Relaxed structures: P-43m Cu3VS4(100) on Fd-3m Si(100)

2 cells of Cu3VS4(100) on 4 of Si(100), with [01-1] along [011]; the film is strained by +1.7% and +1.7% in the plane and −0.5% along its normal. The learned potential PET-MAD placed the film on the substrate, for up to three pairs of terminations. DFT then relaxed up to 6 Å on each side of the interface, with the rest of the substrate held and the rest of the film rigid, and the same atoms of each slab alone.

The interface (30 Cu, 8 H, 40 S, 68 Si and 10 V atoms), relaxed in r2SCAN+rVV10:
156
Lattice="7.6806 0 0 0 7.6806 0 0 0 64" pbc="T T F"
H 1.923 1.66 6.999
H 5.763 1.66 6.999
H 1.923 5.5 6.999
H 5.763 5.5 6.999
H 1.915 3.691 8.149
H 5.755 3.691 8.149
H 1.915 7.531 8.149
H 5.755 7.531 8.149
Si 1.92 2.223 8.373
Si 5.76 2.223 8.373
Si 1.92 6.063 8.373
Si 5.76 6.063 8.373
Si 3.839 1.895 9.664
Si 7.679 1.895 9.664
Si 3.839 5.736 9.664
Si 7.679 5.736 9.664
Si 0 3.818 11.021
Si 3.841 3.818 11.021
Si 0 7.658 11.021
Si 3.841 7.658 11.021
Si 1.92 0.002 12.377
Si 5.76 0.002 12.377
Si 1.92 3.842 12.377
Si 5.76 3.842 12.377
Si 1.92 1.92 13.731
Si 5.76 1.92 13.731
Si 1.92 5.76 13.731
Si 5.76 5.76 13.731
Si 0 1.92 15.089
Si 3.84 1.92 15.089
Si 0 5.76 15.089
Si 3.84 5.76 15.089
Si 0 0 16.447
Si 3.84 0 16.447
Si 0 3.84 16.447
Si 3.84 3.84 16.447
Si 1.92 0 17.804
Si 5.76 0 17.804
Si 1.92 3.84 17.804
Si 5.76 3.84 17.804
Si 1.92 1.92 19.162
Si 5.76 1.92 19.162
Si 1.92 5.76 19.162
Si 5.76 5.76 19.162
Si 0 1.92 20.52
Si 3.84 1.92 20.52
Si 0 5.76 20.52
Si 3.84 5.76 20.52
Si 0 0 21.878
Si 3.84 0 21.878
Si 0 3.84 21.878
Si 3.84 3.84 21.878
Si 1.92 0 23.235
Si 5.76 0 23.235
Si 1.92 3.84 23.235
Si 5.76 3.84 23.235
Si 1.92 1.92 24.593
Si 5.76 1.92 24.593
Si 1.92 5.76 24.593
Si 5.76 5.76 24.593
Si 3.836 1.923 25.903
Si 3.836 5.754 25.903
Si 0.005 1.919 26.006
Si 0.005 5.759 26.006
Si 3.843 3.839 27.235
Si 3.762 7.679 27.216
Si 0.033 3.839 27.411
Si 0.017 7.679 27.407
Si 5.646 7.678 28.581
Si 2.017 3.838 28.71
Si 5.714 3.838 28.677
Si 1.981 7.678 28.755
Si 5.002 1.957 29.866
Si 5.001 5.719 29.865
Si 2.608 1.934 29.959
Si 2.608 5.742 29.959
Cu 5.877 7.678 30.919
S 2.036 1.947 32.12
S 2.037 5.723 32.121
S 5.784 1.895 32.163
S 5.785 5.776 32.159
V 1.981 3.835 33.414
Cu 0.094 1.901 33.454
Cu 3.881 1.891 33.498
Cu 0.095 5.768 33.453
Cu 3.883 5.775 33.498
V 5.853 7.675 33.49
S 0.152 3.835 34.649
S 3.763 3.834 34.709
S 0.014 7.675 34.692
S 4.064 7.674 34.756
Cu 1.941 3.835 36.1
Cu 5.9 7.675 36.124
S 5.838 1.806 37.5
S 1.995 2.022 37.499
S 1.997 5.646 37.5
S 5.835 5.862 37.499
Cu 0.076 1.911 38.764
Cu 3.914 1.913 38.759
V 1.994 3.834 38.76
Cu 0.074 5.753 38.759
Cu 3.916 5.751 38.764
V 5.834 7.674 38.76
S 0.183 3.833 40.021
S 3.807 3.829 40.02
S 4.023 7.674 40.021
S 7.647 7.67 40.02
Cu 1.994 3.833 41.416
Cu 5.835 7.674 41.416
S 5.838 1.806 42.813
S 1.995 2.022 42.813
S 1.997 5.646 42.813
S 5.835 5.862 42.813
Cu 0.076 1.911 44.077
Cu 3.914 1.913 44.072
V 1.994 3.834 44.073
Cu 0.074 5.753 44.072
Cu 3.916 5.751 44.077
V 5.834 7.674 44.073
S 0.183 3.833 45.334
S 3.807 3.829 45.334
S 4.023 7.674 45.334
S 7.647 7.67 45.334
Cu 1.994 3.833 46.729
Cu 5.835 7.674 46.729
S 5.838 1.806 48.127
S 1.995 2.022 48.126
S 1.997 5.646 48.127
S 5.835 5.862 48.126
Cu 0.076 1.911 49.39
Cu 3.914 1.913 49.385
V 1.994 3.834 49.386
Cu 0.074 5.753 49.385
Cu 3.916 5.751 49.39
V 5.834 7.674 49.386
S 0.183 3.833 50.647
S 3.807 3.829 50.647
S 4.023 7.674 50.647
S 7.647 7.67 50.647
Cu 1.996 3.829 52.026
Cu 5.837 7.675 52.064
S 1.992 2.026 53.429
S 1.995 5.641 53.423
S 5.832 1.804 53.468
S 5.834 5.867 53.472
Cu 0.093 1.885 54.709
Cu 3.891 1.881 54.705
V 1.992 3.836 54.658
Cu 0.102 5.791 54.706
Cu 3.887 5.79 54.711
V 5.832 7.676 54.767
S 0.15 3.838 55.963
S 3.837 3.832 55.958
S 4.036 7.675 55.981
S 7.629 7.674 55.979
Cu 1.994 3.827 57.126

The strained slab of P-43m Cu3VS4(100) alone (30 Cu, 40 S and 10 V atoms), relaxed in r2SCAN+rVV10:
80
Lattice="7.6806 0 0 0 7.6806 0 0 0 40.32" pbc="T T F"
Cu 5.828 7.675 7.12
S 5.832 1.835 8.284
S 1.992 2.031 8.268
S 1.992 5.636 8.268
S 5.832 5.833 8.283
Cu 0.106 1.891 9.539
Cu 3.878 1.892 9.539
V 1.991 3.834 9.481
Cu 0.106 5.777 9.539
Cu 3.879 5.775 9.539
V 5.832 7.674 9.582
S 0.182 3.834 10.775
S 3.8 3.833 10.776
S 4.019 7.674 10.814
S 7.644 7.674 10.815
Cu 1.99 3.834 12.174
Cu 5.83 7.674 12.206
S 5.83 1.806 13.586
S 1.988 2.021 13.586
S 1.99 5.646 13.586
S 5.828 5.862 13.586
Cu 3.907 1.913 14.845
V 1.987 3.833 14.846
Cu 0.067 5.753 14.845
V 5.827 7.674 14.846
Cu 0.068 1.91 14.85
Cu 3.909 5.751 14.85
S 0.176 3.833 16.107
S 3.8 3.829 16.107
S 4.016 7.673 16.107
S 7.64 7.669 16.107
Cu 1.987 3.833 17.502
Cu 5.828 7.673 17.502
S 5.83 1.806 18.9
S 1.988 2.021 18.899
S 1.99 5.646 18.9
S 5.828 5.862 18.899
Cu 0.068 1.91 20.163
Cu 3.907 1.913 20.159
V 1.987 3.833 20.159
Cu 0.067 5.753 20.159
Cu 3.909 5.751 20.163
V 5.827 7.674 20.159
S 0.176 3.833 21.42
S 3.8 3.829 21.42
S 4.016 7.673 21.42
S 7.64 7.669 21.42
Cu 1.987 3.833 22.815
Cu 5.828 7.673 22.815
S 5.83 1.806 24.213
S 1.988 2.021 24.212
S 1.99 5.646 24.213
S 5.828 5.862 24.212
Cu 0.068 1.91 25.477
Cu 3.907 1.913 25.472
V 1.987 3.833 25.473
Cu 0.067 5.753 25.472
Cu 3.909 5.751 25.477
V 5.827 7.674 25.473
S 0.176 3.833 26.734
S 3.8 3.829 26.733
S 4.016 7.673 26.734
S 7.64 7.669 26.733
Cu 1.989 3.828 28.113
Cu 5.83 7.675 28.151
S 1.985 2.026 29.515
S 1.988 5.64 29.51
S 5.825 1.803 29.554
S 5.827 5.867 29.558
V 1.984 3.835 30.744
Cu 0.085 1.884 30.796
Cu 3.884 1.881 30.791
Cu 0.095 5.791 30.793
Cu 3.88 5.79 30.798
V 5.825 7.675 30.853
S 0.143 3.837 32.049
S 3.83 3.832 32.045
S 4.029 7.675 32.068
S 7.622 7.674 32.065
Cu 1.987 3.827 33.212
